Relaxed crystal structures

KZnPO4 (P21), relaxed in r2SCAN:
{"group": "P2_1", "cell": {"a": 8.611, "b": 5.366, "c": 8.682, "beta": 90.3}, "sites": [["K", "2a", 0.0019, 0.0146, 0.1841], ["K", "2a", 0.4916, 0.5, 0.6875], ["Zn", "2a", 0.1737, 0.0308, 0.5969], ["Zn", "2a", 0.3304, 0.4794, 0.0753], ["P", "2a", 0.1942, 0.5268, 0.4017], ["P", "2a", 0.3023, 0.9866, 0.9306], ["O", "2a", 0.0348, 0.4852, 0.3249], ["O", "2a", 0.2042, 0.389, 0.5579], ["O", "2a", 0.2124, 0.7699, 0.0052], ["O", "2a", 0.2106, 0.2287, 0.9594], ["O", "2a", 0.2244, 0.8083, 0.4265], ["O", "2a", 0.3215, 0.4225, 0.2956], ["O", "2a", 0.3222, 0.9409, 0.7566], ["O", "2a", 0.4621, 0.0114, 0.0088]]}

AgZnPO4 (P63), relaxed in r2SCAN:
{"group": "P6_3", "cell": {"a": 10.055, "c": 8.415}, "sites": [["Ag", "2a", 0, 0, 0.93], ["Ag", "6c", 0.0012, 0.4543, 0.8976], ["Zn", "2b", "1/3", "2/3", 0.0908], ["Zn", "6c", 0.0972, 0.3274, 0.5804], ["P", "2b", "1/3", "2/3", 0.6793], ["P", "6c", 0.0958, 0.3233, 0.2103], ["O", "2b", "1/3", "2/3", 0.8604], ["O", "6c", 0.0067, 0.2936, 0.3674], ["O", "6c", 0.1752, 0.5428, 0.6161], ["O", "6c", 0.1424, 0.4862, 0.1505], ["O", "6c", 0.2377, 0.306, 0.2359], ["O", "6c", 0.204, 0.2132, 0.5857]]}
